Relaxed point defects in InAl3N4 (I-42m)

Each is one defect in a periodic cell, named by the atoms that it adds and removes. Nearby atoms may have rearranged, and its site needn't be the most stable one. Unless it was free, the lattice is the bulk crystal's, which may come from another functional.

N in place of one In atom (Al30In9N41, charge +1, atomic moments summing to 0.7 μB), loosely relaxed in r2SCAN:
80
Lattice="4.5342 0 8.9723 -9.0684 4.5342 0 -4.5342 -9.0684 0" pbc="T T T"
Al -11.359 -2.309 0.026
Al -6.722 -6.897 0.063
Al -6.921 2.342 0.065
N -1.033 -1.016 0.789
N -3.291 -7.817 1.226
N -10.336 -5.768 1.208
N -5.742 -5.785 1.206
N -7.83 -3.309 1.202
N -3.232 -3.23 1.199
N -10.327 -1.246 1.216
N -5.788 -1.244 1.199
N -7.86 1.219 1.203
N -3.321 1.238 1.198
Al -4.5 -6.822 2.224
Al -11.378 -4.51 2.21
Al -6.789 -4.543 2.225
Al -2.265 -4.526 2.241
Al -9.088 -2.288 2.23
Al -4.519 -2.245 2.224
Al -6.823 -0.018 2.232
Al -2.222 0.077 2.178
Al -9.028 2.307 2.183
Al -4.558 2.268 2.232
N -1.021 -3.459 3.235
N -3.441 -0.997 3.218
N -8.043 -5.568 3.251
N -3.509 -5.55 3.294
N -10.106 -3.524 3.261
N -5.539 -3.509 3.258
N -8.064 -1.042 3.263
N 0.993 -1.015 3.259
N -5.573 1.01 3.251
N -1.018 1.036 3.276
In -6.851 2.235 4.441
In -6.812 -6.792 4.483
In -2.272 -6.826 4.477
Al -9.093 -4.556 4.452
Al -0.019 -4.558 4.477
Al -4.551 -4.539 4.508
In -6.811 -2.285 4.459
In -2.277 -2.266 4.495
Al -4.528 0.008 4.463
Al -0.013 0.001 4.497
N -5.611 3.488 5.644
N -3.503 -8.054 5.743
N -1.004 -5.648 5.742
N -8.058 -3.545 5.674
N -3.494 -3.546 5.719
N 0.988 -3.524 5.687
N -5.549 -1.052 5.668
N -1.062 -0.998 5.712
N -3.552 1.076 5.719
N -5.624 -5.544 5.766
Al -4.556 -6.803 6.75
Al -2.244 -4.588 6.746
Al -4.537 -2.292 6.73
Al -0.053 -2.281 6.713
Al 2.237 -0.1 6.722
Al -6.829 -0.044 6.691
Al -2.32 0.025 6.737
Al -4.666 2.266 6.713
Al -6.871 -4.473 6.786
Al -9.002 -2.354 6.771
N 1.16 -1.248 7.741
N -5.831 1.197 7.722
N -3.207 -5.894 7.77
N -5.768 -3.317 7.783
N -1.252 -3.32 7.763
N -7.819 -1.276 7.761
N -3.308 -1.247 7.755
N -1.364 1.34 7.768
N -1.024 -8.256 8.002
N -3.737 3.513 8.008
N 4.3 -0.225 8.773
Al 2.248 -2.254 8.867
In -0.073 0.038 8.949
In -4.497 -4.588 8.964
In 0.033 -4.526 8.971
Al -2.279 -2.28 8.964
In -4.576 -0.023 8.957

N in place of one In atom (Al30In9N41, charge +3, atomic moments summing to 0.7 μB), loosely relaxed in r2SCAN:
80
Lattice="4.5342 0 8.9723 -9.0684 4.5342 0 -4.5342 -9.0684 0" pbc="T T T"
Al -6.816 -2.295 0.005
Al -6.725 -6.886 0.07
Al -6.915 2.327 0.075
N -1.028 -1.012 0.772
N -5.713 -5.782 1.199
N -10.344 -5.744 1.2
N -7.848 -3.328 1.206
N -3.247 -3.256 1.206
N -5.795 -1.253 1.2
N -7.888 1.192 1.199
N -3.324 1.247 1.188
N -11.905 -2.817 1.422
N -10.654 -1.571 1.425
Al -6.786 -4.55 2.237
Al -4.531 -2.243 2.228
Al -6.828 -0.038 2.229
Al -2.223 0.1 2.166
Al -9.032 2.313 2.17
Al -4.554 2.267 2.229
Al -4.475 -6.689 2.297
Al -11.258 -4.482 2.276
Al -2.364 -4.511 2.329
Al -9.078 -2.395 2.313
N -1.029 -3.466 3.195
N -8.103 -1.052 3.229
N -3.43 -0.987 3.197
N 1.005 -0.965 3.196
N -5.586 1.012 3.231
N -0.963 1.054 3.219
N -8.032 -5.588 3.259
N -5.548 -3.504 3.269
N -3.534 -5.509 3.407
N -10.068 -3.565 3.377
In -6.825 -2.279 4.446
Al -4.53 0.01 4.438
In -6.854 2.254 4.407
In -2.274 -6.829 4.517
Al -9.059 -4.607 4.506
Al -0.031 -4.55 4.456
In -2.279 -2.258 4.479
Al -0.006 0.01 4.48
In -2.257 2.255 4.474
Al -4.583 -4.511 4.562
N 0.982 -3.498 5.648
N -5.556 -1.042 5.647
N -3.507 -8.07 5.747
N -1.005 -5.63 5.728
N -8.044 -3.55 5.682
N -3.486 -3.523 5.72
N -1.068 -0.99 5.693
N -3.547 1.061 5.71
N -5.614 3.454 5.674
N -5.63 -5.569 5.778
Al -6.843 -0.021 6.631
Al -2.244 -4.577 6.736
Al -6.865 -4.502 6.749
Al -9.016 -2.343 6.711
Al -4.525 -2.282 6.689
Al -0.061 -2.272 6.698
Al 2.215 -0.123 6.712
Al -2.316 0.027 6.735
Al -4.67 2.222 6.702
Al -4.554 -6.82 6.757
N -5.742 -3.347 7.718
N -7.849 -1.243 7.689
N -5.847 1.164 7.748
N -3.193 -5.899 7.759
N -1.259 -3.307 7.753
N -3.334 -1.26 7.778
N 1.156 -1.258 7.75
N -1.37 1.333 7.781
N -0.997 -8.277 8.019
N -3.752 3.52 8.027
Al -6.81 -2.296 8.74
N 4.232 -0.297 8.698
In -4.479 -4.605 8.939
In 0.017 -4.508 8.946
Al 2.216 -2.274 8.878
In -4.566 -0.019 8.935
In -0.075 0.03 8.959

N in place of one In atom (Al30In9N41, charge -1, atomic moments summing to 0.7 μB), loosely relaxed in r2SCAN:
80
Lattice="4.5342 0 8.9723 -9.0684 4.5342 0 -4.5342 -9.0684 0" pbc="T T T"
In -9.085 -4.549 0
In -4.519 -4.542 0.012
Al -11.367 -2.303 0.013
Al -6.803 -2.279 0.006
Al -2.214 -2.238 0.04
In -9.069 0.009 0.004
In -4.536 -0.014 0.016
Al -6.837 -6.79 0.095
N -10.316 -5.788 1.217
N -5.771 -5.782 1.225
N -7.825 -3.312 1.213
N -3.293 -3.312 1.213
N -5.778 -1.258 1.222
N -1.266 -1.258 1.244
N -10.301 -1.245 1.204
N -7.823 1.24 1.22
N -3.301 1.226 1.239
N -3.26 -7.757 1.28
Al -4.528 -6.838 2.248
Al -11.396 -4.538 2.199
Al -2.261 -4.545 2.246
Al -9.08 -2.28 2.236
Al -4.516 -2.279 2.245
Al -0.027 -2.215 2.191
Al -6.813 -0.003 2.237
Al -2.208 -0.036 2.22
Al -6.8 -4.544 2.256
Al -4.55 2.257 2.257
N -8.041 -5.576 3.283
N -3.505 -5.561 3.293
N -10.095 -3.532 3.261
N -5.548 -3.527 3.274
N -1.013 -3.529 3.278
N -8.041 -1.043 3.271
N -3.518 -1.035 3.283
N 1.023 -1.031 3.289
N -5.566 1.009 3.279
N -1.028 1.028 3.309
In -2.26 -6.822 4.469
Al -9.075 -4.542 4.476
Al -4.524 -4.546 4.501
In -6.78 -2.275 4.469
In -2.256 -2.275 4.467
Al -9.065 -0.009 4.479
Al -4.53 -0.014 4.489
Al -0.001 -0.007 4.492
In -6.811 2.256 4.471
In -2.269 2.26 4.524
N -3.482 -8.059 5.729
N -5.538 -5.559 5.714
N -1.01 -5.589 5.712
N -8.034 -3.512 5.665
N -3.494 -3.519 5.713
N 1.026 -3.521 5.7
N -5.558 -1.037 5.703
N -1.022 -1.034 5.711
N -3.523 1.003 5.701
N -5.565 3.507 5.7
Al -4.54 -6.816 6.744
Al -2.257 -4.554 6.737
Al -4.534 -2.279 6.738
Al -0.009 -2.289 6.734
Al -8.957 -2.24 6.69
Al 2.222 -0.104 6.709
Al -6.783 0.01 6.736
Al -2.275 -0.003 6.738
Al -6.844 -4.556 6.769
Al -4.526 2.28 6.766
N -3.243 3.216 7.678
N -1.176 -7.879 7.831
N -3.259 -5.821 7.777
N -5.78 -3.302 7.76
N -1.243 -3.313 7.769
N -3.29 -1.254 7.768
N 1.231 -1.273 7.774
N -7.803 -1.225 7.757
N -5.78 1.238 7.761
N -1.237 1.226 7.777
N -0.049 -8.363 8.299
Al -2.314 2.297 8.966

N in place of one In atom (Al30In9N41, charge -3, atomic moments summing to 0.7 μB), loosely relaxed in r2SCAN:
80
Lattice="4.5342 0 8.9723 -9.0684 4.5342 0 -4.5342 -9.0684 0" pbc="T T T"
In -4.519 -4.605 0.019
In -9.068 -4.549 0.014
Al -11.358 -2.304 0.03
Al -6.785 -2.292 0.012
Al -2.221 -2.261 0.024
In -9.052 0.008 0.004
Al -6.738 -6.825 0.079
N -10.291 -5.794 1.232
N -7.823 -3.291 1.235
N -3.295 -3.333 1.218
N -5.752 -1.266 1.209
N -1.282 -1.298 1.241
N -10.266 -1.233 1.215
N -7.795 1.225 1.222
N -3.277 1.23 1.242
N -5.799 -5.71 1.321
N -12.267 -3.222 1.307
Al -4.51 -6.856 2.205
Al -2.256 -4.563 2.25
Al -11.372 -4.513 2.205
Al -4.511 -2.29 2.246
Al -0.018 -2.229 2.17
Al -6.783 -0.022 2.228
Al -2.199 -0.042 2.189
Al -6.803 -4.511 2.299
Al -9.076 -2.279 2.259
Al -4.514 2.256 2.252
N -8.039 -5.569 3.309
N -3.49 -5.561 3.313
N -10.061 -3.53 3.308
N -5.549 -3.494 3.318
N -0.997 -3.545 3.277
N 1.027 -1.05 3.263
N -8.016 -1.047 3.284
N -3.504 -1.044 3.274
N -5.535 0.987 3.26
N -1.037 1.013 3.274
In -2.261 -2.302 4.449
Al -0.029 -0.036 4.443
In -6.809 2.22 4.421
In -2.258 -6.845 4.516
Al -9.073 -4.556 4.526
Al -4.517 -4.55 4.509
In -6.792 -2.273 4.532
Al -9.057 -0.029 4.491
Al -4.502 -0.017 4.483
In -2.239 2.257 4.511
N -3.57 -8.098 5.653
N -5.524 -5.568 5.721
N -0.993 -5.583 5.729
N -8.026 -3.53 5.72
N -3.486 -3.522 5.718
N 1.043 -3.535 5.684
N -1.029 -1.073 5.689
N -5.523 -1.027 5.704
N -3.49 0.994 5.697
N -5.576 3.418 5.651
Al 2.158 -0.188 6.621
Al -4.51 -6.837 6.747
Al -4.519 -2.281 6.746
Al -0.026 -2.337 6.723
Al -6.743 0.036 6.736
Al -2.249 -0.016 6.735
Al -6.832 -4.576 6.808
Al -2.258 -4.575 6.75
Al -8.972 -2.282 6.796
Al -4.49 2.305 6.781
N -1.577 -7.966 7.498
N 1.193 -1.357 7.746
N -3.237 3.234 7.72
N -3.269 -5.798 7.797
N -5.755 -3.296 7.768
N -1.246 -3.342 7.777
N -3.268 -1.261 7.771
N -7.707 -1.17 7.751
N -5.738 1.25 7.761
N -1.207 1.199 7.78
N -0.607 -7.491 8.36
In 0.064 -0.017 8.969
Al -2.292 2.296 8.956

Al in place of one N atom (Al31In10N39, charge +2), loosely relaxed in r2SCAN:
80
Lattice="4.5342 0 8.9723 -9.0684 4.5342 0 -4.5342 -9.0684 0" pbc="T T T"
In -4.513 -4.537 0.022
In -13.378 -4.418 0.01
N -10.287 -5.843 1.177
N -5.815 -5.76 1.217
N -7.823 -3.305 1.187
N -3.286 -3.238 1.192
N -10.424 -1.347 1.218
N -5.787 -1.241 1.213
N -1.177 -1.179 1.164
N -7.842 1.224 1.195
N -3.285 1.232 1.199
Al -6.826 -4.519 2.249
Al -8.942 -2.263 2.225
Al -4.547 -2.252 2.236
Al -6.792 0.009 2.227
Al -2.279 -0.019 2.214
Al -4.513 2.228 2.232
Al -9.066 2.286 2.197
Al -2.468 -6.864 2.319
Al -11.331 -4.785 2.259
Al -2.258 -4.333 2.255
Al -4.804 -6.749 2.413
N -10.2 -3.416 3.206
N -8.09 -5.533 3.261
N -3.379 -5.506 3.325
N -5.543 -3.531 3.263
N -0.981 -3.475 3.259
N 0.999 -1.064 3.293
N -8.037 -1.021 3.264
N -3.512 -1.041 3.254
N -5.559 1.021 3.263
N -1.138 1.001 3.344
Al -9.094 -4.525 4.488
Al -4.509 -4.494 4.516
In -6.782 -2.272 4.485
In -2.249 -2.24 4.479
Al -9.05 0.019 4.477
Al -4.536 -0.017 4.465
Al -0.023 -0.007 4.494
In -6.794 2.234 4.505
In -2.362 2.278 4.545
In -2.283 -6.782 4.864
N -5.535 -5.578 5.656
N -8.057 -3.502 5.669
N -3.464 -3.494 5.694
N 1.026 -3.507 5.697
N -5.558 -1.028 5.687
N -1.025 -1.037 5.712
N -3.545 0.987 5.704
N -5.574 3.515 5.681
N -3.555 -8.101 5.76
N -0.963 -5.503 5.752
Al -6.808 -4.575 6.686
Al -4.492 -2.256 6.686
Al 0.005 -2.269 6.738
Al -6.793 0.017 6.705
Al -2.274 -0.012 6.725
Al -4.548 2.254 6.723
Al -4.575 -6.817 6.754
Al -2.25 -4.492 6.767
Al -9.047 -2.279 6.752
Al 2.277 -0.039 6.776
N -5.7 -3.339 7.645
N -3.285 -5.786 7.735
N -7.829 -1.208 7.727
N -3.274 3.227 7.679
N -1.229 -7.835 7.752
N -1.218 -3.291 7.79
N -3.301 -1.252 7.771
N 1.241 -1.255 7.764
N -5.787 1.229 7.765
N -1.249 1.21 7.756
Al -6.823 -2.375 8.701
In -4.533 -4.556 8.947
In -4.54 -0.001 8.941
Al -2.289 2.233 8.923
Al -2.269 -6.826 8.953
Al -2.252 -2.262 8.967
Al 2.301 -2.219 8.957
In 0 -0.012 8.967

Al in place of one N atom (Al31In10N39, charge +4), loosely relaxed in r2SCAN:
80
Lattice="4.5342 0 8.9723 -9.0684 4.5342 0 -4.5342 -9.0684 0" pbc="T T T"
In -13.503 -4.438 0.097
N -10.246 -5.876 1.151
N -5.881 -5.716 1.153
N -7.85 -3.295 1.167
N -3.304 -3.267 1.187
N -10.405 -1.337 1.183
N -5.795 -1.254 1.202
N -1.2 -1.218 1.201
N -7.835 1.226 1.203
N -3.27 1.208 1.185
Al -2.467 -7 2.122
Al -6.865 -4.494 2.223
Al -2.275 -4.4 2.2
Al -8.943 -2.251 2.205
Al -4.554 -2.259 2.227
Al -6.787 -0.004 2.227
Al -2.297 -0.043 2.221
Al -9.081 2.24 2.217
Al -4.488 2.189 2.22
Al -4.967 -6.665 2.376
Al -11.184 -4.956 2.376
N -3.453 -5.736 3.14
N -10.266 -3.443 3.15
N -8.102 -5.54 3.248
N -5.548 -3.562 3.238
N -1.028 -3.536 3.243
N 1.005 -1.082 3.296
N -8.041 -1.036 3.259
N -3.524 -1.043 3.262
N -5.559 1.019 3.265
N -1.095 0.999 3.304
Al -9.075 -4.546 4.503
Al -4.558 -4.542 4.484
In -6.773 -2.276 4.468
In -2.258 -2.261 4.457
Al -9.066 -0.004 4.465
Al -4.541 -0.015 4.476
Al -0.026 -0.029 4.5
In -6.787 2.204 4.543
In -2.376 2.256 4.536
In -2.294 -6.811 4.789
N -5.567 -5.595 5.648
N -3.478 -3.552 5.63
N -3.551 -8.105 5.743
N -0.994 -5.538 5.712
N -8.058 -3.499 5.655
N 0.999 -3.518 5.686
N -5.562 -1.039 5.689
N -1.044 -1.045 5.688
N -3.559 1.013 5.727
N -5.573 3.525 5.688
Al -4.481 -2.289 6.639
Al -4.588 -6.832 6.737
Al -6.816 -4.561 6.675
Al -2.265 -4.522 6.733
Al -9.059 -2.277 6.72
Al -0.014 -2.269 6.724
Al -6.799 0.037 6.675
Al -2.279 -0.023 6.709
Al -4.55 2.293 6.749
Al 2.271 -0.037 6.777
N -5.722 -3.345 7.649
N -3.307 -5.801 7.705
N -1.25 -3.298 7.75
N -3.31 -1.276 7.736
N -7.854 -1.194 7.695
N -1.275 1.209 7.742
N -1.198 -7.832 7.779
N 1.233 -1.26 7.757
N -5.79 1.237 7.759
N -3.293 3.333 7.78
Al -6.641 -2.14 8.595
Al -2.302 -6.822 8.924
In -4.524 -4.565 8.929
Al -2.261 -2.269 8.947
In -4.477 0.041 8.895
Al -2.278 2.233 8.933
In -0.011 -4.513 8.957
Al 2.276 -2.238 8.958
In -0.018 -0.02 8.956

Al in place of one N atom (Al31In10N39, charge -2), loosely relaxed in r2SCAN:
80
Lattice="4.5342 0 8.9723 -9.0684 4.5342 0 -4.5342 -9.0684 0" pbc="T T T"
In -9.144 -4.458 0.032
Al -6.771 -2.316 0.023
Al -6.799 2.265 0.015
In -4.409 -8.856 0.101
In -4.372 -4.799 0.129
In -9.087 -0.052 0.055
N -10.272 -5.818 1.231
N -6.024 -5.735 1.202
N -7.855 -3.247 1.249
N -3.286 -3.249 1.223
N -5.786 -1.251 1.229
N -1.219 -1.278 1.185
N -7.801 1.229 1.227
N -3.306 1.188 1.195
N -10.161 -1.043 1.572
Al -2.646 -6.65 1.754
Al -4.939 -7.01 2.078
Al -4.561 -2.296 2.245
Al -2.3 -0.088 2.199
Al -4.507 2.239 2.239
Al -9.009 2.333 2.225
Al -11.264 -4.499 2.26
Al -6.875 -4.509 2.273
Al -6.778 0.001 2.27
Al -2.168 -4.263 2.365
Al -8.97 -2.227 2.383
N -8.062 -5.597 3.309
N -3.347 -5.41 3.302
N -5.578 -3.529 3.291
N -3.533 -1.066 3.269
N 1.07 -0.996 3.281
N -1.187 0.926 3.347
N -5.529 1.023 3.281
N -9.969 -3.493 3.391
N -0.912 -3.343 3.366
N -7.942 -0.995 3.385
In -2.297 -6.823 4.51
Al -9.049 -4.59 4.545
Al -4.489 -4.527 4.479
Al 0.03 -4.496 4.522
In -2.246 -2.211 4.532
Al -4.513 -0.008 4.475
Al -0.012 -0.008 4.481
In -2.308 2.241 4.529
In -6.786 2.28 4.464
In -6.77 -2.296 4.582
N -5.536 -5.599 5.645
N -3.543 -8.06 5.694
N -1.06 -5.533 5.658
N -8.033 -3.572 5.715
N -3.46 -3.492 5.695
N 1.054 -3.448 5.695
N -5.498 -1.011 5.69
N -3.523 0.988 5.733
N -5.564 3.468 5.731
N -1.006 -1.02 5.761
Al -0.087 -6.834 6.629
Al -4.544 -6.806 6.724
Al -6.805 -4.631 6.694
Al -4.469 -2.255 6.686
Al -6.774 0.036 6.654
Al 2.246 -0.023 6.727
Al -2.253 -4.536 6.759
Al 0.008 -2.305 6.78
Al -2.264 -0.003 6.767
Al -4.539 2.238 6.775
N -7.866 -1.215 7.411
N -5.694 -3.353 7.535
N -1.34 -7.801 7.665
N -3.364 -5.742 7.747
N -3.284 3.227 7.747
N -1.181 -3.369 7.835
N -3.274 -1.265 7.794
N 1.247 -1.259 7.768
N -5.777 1.193 7.784
N -1.237 1.237 7.771
Al -7.049 -2.507 8.436
Al -2.35 -6.812 8.914
Al 2.282 -2.271 8.968
In -0.016 -0.035 8.963

Al in place of one N atom (Al31In10N39, charge -4), relaxed in r2SCAN:
80
Lattice="4.5342 0 8.9723 -9.0684 4.5342 0 -4.5342 -9.0684 0" pbc="T T T"
Al -6.742 -2.315 0.017
Al -2.252 -2.238 0.019
In -4.548 -0.009 0.019
Al -6.86 2.199 0.021
In -4.339 -4.791 0.064
In -9.292 -4.377 0.066
In -13.384 -4.273 0.155
N -5.916 -5.718 1.233
N -3.291 -3.274 1.239
N -5.766 -1.257 1.246
N -1.228 -1.239 1.197
N -7.908 1.122 1.179
N -3.273 1.211 1.206
N -5.748 3.149 1.223
N -7.843 -3.252 1.251
Al -11.536 -2.442 1.369
N -10.265 -1.183 1.945
Al -2.225 -0.023 2.201
Al -4.495 2.219 2.234
Al -9.069 2.264 2.191
Al -4.664 -6.694 2.309
Al -11.224 -4.635 2.301
Al -6.85 -4.501 2.276
Al -4.548 -2.279 2.272
Al -6.823 -0.021 2.25
Al -2.323 -4.403 2.446
Al -8.962 -2.3 2.47
N -8.031 -5.622 3.303
N -5.614 -3.472 3.335
N -1.001 -3.378 3.347
N 1.041 -1.057 3.269
N -3.497 -1.013 3.26
N -5.544 1.017 3.266
N -1.052 0.999 3.295
N -3.643 -5.407 3.395
N -9.968 -3.613 3.423
N -7.934 -1.009 3.415
In -2.339 -6.818 4.337
Al -0.024 -4.513 4.495
In -2.235 -2.182 4.526
Al -4.506 0.015 4.463
Al 0.033 0.002 4.474
In -2.268 2.203 4.51
In -6.789 2.268 4.472
Al -9.032 -4.641 4.564
Al -4.592 -4.452 4.607
In -6.787 -2.269 4.647
N -1.143 -5.561 5.601
N -3.505 -8.045 5.694
N -5.571 -5.64 5.682
N -8.066 -3.588 5.729
N -3.44 -3.446 5.705
N 1.013 -3.431 5.667
N -5.488 -0.965 5.671
N -0.979 -0.988 5.731
N -3.513 1.002 5.732
N -5.565 3.46 5.742
Al -0.156 -6.842 6.595
Al -6.841 -4.67 6.689
Al -4.42 -2.175 6.722
Al 2.26 -0.004 6.75
Al -6.761 0.103 6.66
Al -4.515 -6.793 6.751
Al -2.271 -4.535 6.757
Al -0.002 -2.283 6.774
Al -2.23 0.011 6.771
Al -4.54 2.252 6.806
N -5.658 -3.432 7.317
N -7.966 -1.16 7.26
N -1.316 -7.799 7.727
N -3.372 -5.702 7.807
N -1.156 -3.389 7.83
N -3.135 -1.258 7.773
N 1.221 -1.233 7.782
N -1.221 1.248 7.779
N -5.812 1.311 7.764
N -3.292 3.241 7.773
Al -6.682 -2.143 8.107
Al -2.314 -6.768 8.958
In -4.827 -0.318 8.969

Al in place of one N atom (Al31In10N39, charge +3, atomic moments summing to 0.4 μB), loosely relaxed in r2SCAN:
80
Lattice="4.5342 0 8.9723 -9.0684 4.5342 0 -4.5342 -9.0684 0" pbc="T T T"
In -13.417 -4.431 0.109
N -10.224 -5.92 1.131
N -5.898 -5.7 1.171
N -7.871 -3.287 1.17
N -3.298 -3.259 1.195
N -10.438 -1.34 1.194
N -5.798 -1.253 1.204
N -1.184 -1.207 1.191
N -7.842 1.217 1.189
N -3.263 1.203 1.187
Al -2.551 -6.968 2.158
Al -6.875 -4.486 2.229
Al -2.279 -4.389 2.232
Al -8.991 -2.258 2.208
Al -4.556 -2.258 2.229
Al -6.799 -0.007 2.223
Al -2.28 -0.036 2.222
Al -9.075 2.247 2.21
Al -4.487 2.181 2.221
Al -11.224 -4.932 2.265
Al -4.928 -6.664 2.371
N -10.295 -3.451 3.142
N -3.446 -5.623 3.245
N -8.112 -5.539 3.246
N -5.56 -3.544 3.246
N -1.012 -3.518 3.249
N 1.013 -1.072 3.276
N -8.058 -1.04 3.252
N -3.518 -1.044 3.258
N -5.564 1.008 3.262
N -1.11 1.011 3.323
Al -9.105 -4.548 4.487
Al -4.542 -4.527 4.489
In -6.788 -2.273 4.471
In -2.252 -2.257 4.463
Al -9.062 -0.001 4.47
Al -4.541 -0.018 4.471
Al -0.015 -0.019 4.491
In -6.79 2.217 4.522
In -2.376 2.266 4.533
In -2.295 -6.789 4.775
N -5.56 -5.595 5.644
N -8.07 -3.507 5.646
N -3.473 -3.53 5.648
N -3.53 -8.104 5.741
N -0.988 -5.536 5.718
N 1.011 -3.516 5.686
N -5.565 -1.037 5.682
N -1.03 -1.045 5.688
N -3.554 1.003 5.716
N -5.576 3.514 5.688
Al -4.485 -2.278 6.644
Al -4.578 -6.834 6.726
Al -6.816 -4.575 6.664
Al -2.259 -4.513 6.738
Al -9.058 -2.281 6.723
Al -0.003 -2.271 6.728
Al -6.798 0.025 6.685
Al -2.276 -0.026 6.704
Al -4.548 2.277 6.74
Al 2.285 -0.037 6.785
N -5.709 -3.353 7.62
N -3.294 -5.806 7.699
N -3.309 -1.27 7.742
N -7.845 -1.212 7.703
N -1.258 1.196 7.728
N -3.281 3.29 7.739
N -1.181 -7.839 7.794
N -1.24 -3.296 7.761
N 1.24 -1.259 7.761
N -5.791 1.233 7.759
Al -6.684 -2.23 8.625
Al -2.289 -6.821 8.935
In -4.528 -4.573 8.919
In -4.514 0.013 8.907
Al -2.274 2.21 8.911
In -0.003 -4.526 8.97
Al -2.266 -2.27 8.952
Al 2.287 -2.234 8.961
In -0.013 -0.021 8.958

Al in place of one N atom (Al31In10N39, charge +1, atomic moments summing to 0.4 μB), loosely relaxed in r2SCAN:
80
Lattice="4.5342 0 8.9723 -9.0684 4.5342 0 -4.5342 -9.0684 0" pbc="T T T"
In -9.099 -4.535 0.003
In -4.515 -4.548 0.017
In -13.418 -4.356 0.007
Al -6.791 -2.261 -0.001
N -10.262 -5.889 1.186
N -5.877 -5.72 1.192
N -7.832 -3.283 1.201
N -3.283 -3.25 1.195
N -10.415 -1.335 1.246
N -5.781 -1.243 1.215
N -1.175 -1.187 1.158
N -7.842 1.208 1.194
N -3.277 1.223 1.192
Al -11.276 -4.762 2.248
Al -4.543 -2.261 2.237
Al -6.783 0.008 2.234
Al -2.269 -0.025 2.203
Al -4.495 2.217 2.239
Al -9.056 2.283 2.193
Al -2.447 -6.938 2.299
Al -4.799 -6.781 2.269
Al -6.842 -4.508 2.254
Al -2.26 -4.373 2.254
Al -8.941 -2.251 2.262
N -8.088 -5.537 3.276
N -3.383 -5.544 3.314
N -5.543 -3.532 3.266
N -0.984 -3.479 3.254
N -10.119 -3.387 3.314
N 1.024 -1.07 3.276
N -8.016 -1.005 3.284
N -3.506 -1.042 3.251
N -5.546 1.014 3.268
N -1.118 1.008 3.305
Al -9.078 -4.512 4.515
Al -4.507 -4.521 4.502
In -6.778 -2.277 4.501
In -2.252 -2.251 4.475
Al -9.047 0.027 4.484
Al -4.525 -0.017 4.469
Al -0.013 -0.002 4.462
In -6.781 2.241 4.498
In -2.332 2.275 4.526
In -2.269 -6.782 4.858
N -3.572 -8.095 5.742
N -5.546 -5.573 5.665
N -8.039 -3.5 5.7
N -3.479 -3.496 5.688
N 1.034 -3.496 5.696
N -5.549 -1.023 5.688
N -1.023 -1.033 5.693
N -3.533 0.996 5.7
N -5.568 3.511 5.693
N -0.969 -5.484 5.758
Al -4.581 -6.812 6.748
Al -6.809 -4.57 6.713
Al -4.505 -2.261 6.696
Al 0.002 -2.267 6.732
Al -6.79 0.018 6.706
Al -2.273 -0.013 6.719
Al -4.538 2.258 6.734
Al -2.264 -4.488 6.768
Al -9.053 -2.271 6.759
Al 2.258 -0.034 6.758
N -1.291 -7.81 7.698
N -3.32 -5.762 7.736
N -5.717 -3.323 7.665
N -7.819 -1.196 7.716
N -3.28 3.234 7.708
N -1.224 -3.284 7.787
N -3.3 -1.252 7.767
N 1.238 -1.26 7.762
N -5.78 1.227 7.766
N -1.253 1.207 7.753
Al -6.904 -2.423 8.747
Al -2.296 -6.809 8.929
Al -2.289 2.227 8.933
Al 2.302 -2.227 8.957
In -4.554 -0.023 8.952
In 0 -0.012 8.964

Al in place of one N atom (Al31In10N39, charge -1, atomic moments summing to 0.5 μB), loosely relaxed in r2SCAN:
80
Lattice="4.5342 0 8.9723 -9.0684 4.5342 0 -4.5342 -9.0684 0" pbc="T T T"
In -9.059 -4.535 0.005
Al -6.787 -2.294 0.009
In -9.05 0.001 0.009
In -4.426 -8.87 0.098
In -4.492 -4.696 0.111
N -6.103 -5.709 1.118
N -10.251 -5.816 1.222
N -3.296 -3.268 1.201
N -7.863 -3.248 1.222
N -5.784 -1.255 1.217
N -1.232 -1.304 1.183
N -7.788 1.241 1.205
N -3.295 1.175 1.178
N -10.357 -1.228 1.27
Al -5.21 -7.116 1.964
Al -2.932 -6.656 2.127
Al -4.569 -2.313 2.234
Al -2.352 -0.15 2.201
Al -6.779 0.003 2.243
Al -4.501 2.23 2.24
Al -8.993 2.338 2.205
Al -11.224 -4.505 2.269
Al -6.895 -4.507 2.261
Al -2.137 -4.281 2.284
Al -9.034 -2.252 2.295
N -8.06 -5.594 3.307
N -5.569 -3.563 3.265
N -0.879 -3.386 3.3
N -3.565 -1.11 3.281
N -8.009 -1.004 3.293
N 1.083 -0.994 3.259
N -5.534 1.008 3.274
N -3.149 -5.314 3.443
N -9.957 -3.482 3.385
N -1.276 0.872 3.353
Al -0.01 0.003 4.444
Al -4.461 -4.522 4.487
In -6.78 -2.285 4.502
In -2.235 -2.258 4.503
Al -9.023 0.032 4.503
Al -4.525 -0.019 4.486
In -6.777 2.275 4.468
In -2.309 2.257 4.546
Al -9.02 -4.564 4.555
In -2.19 -6.824 4.654
N -3.545 -8.067 5.685
N -5.539 -5.564 5.653
N -0.955 -5.512 5.739
N -7.997 -3.523 5.725
N -3.47 -3.477 5.72
N 1.068 -3.484 5.7
N -5.54 -1.029 5.692
N -1.001 -1.036 5.721
N -3.53 0.995 5.733
N -5.549 3.482 5.715
Al -4.56 -6.812 6.688
Al -6.775 -4.556 6.733
Al -2.239 -4.521 6.747
Al -9.042 -2.274 6.728
Al -4.488 -2.252 6.707
Al -6.775 0.014 6.708
Al -2.259 -0.011 6.734
Al 2.257 -0.031 6.713
Al 0.013 -2.299 6.752
Al -4.527 2.266 6.768
N -1.297 -7.812 7.634
N -3.348 -5.77 7.678
N -5.688 -3.316 7.675
N 1.246 -1.258 7.749
N -7.786 -1.228 7.676
N -1.243 1.241 7.748
N -1.197 -3.334 7.816
N -3.275 -1.248 7.779
N -5.764 1.219 7.769
N -3.28 3.289 7.76
Al -2.366 -6.844 8.841
Al -6.781 -2.343 8.799
Al 2.276 -2.272 8.948
In -0.025 -0.039 8.94
Al -2.25 2.283 8.968
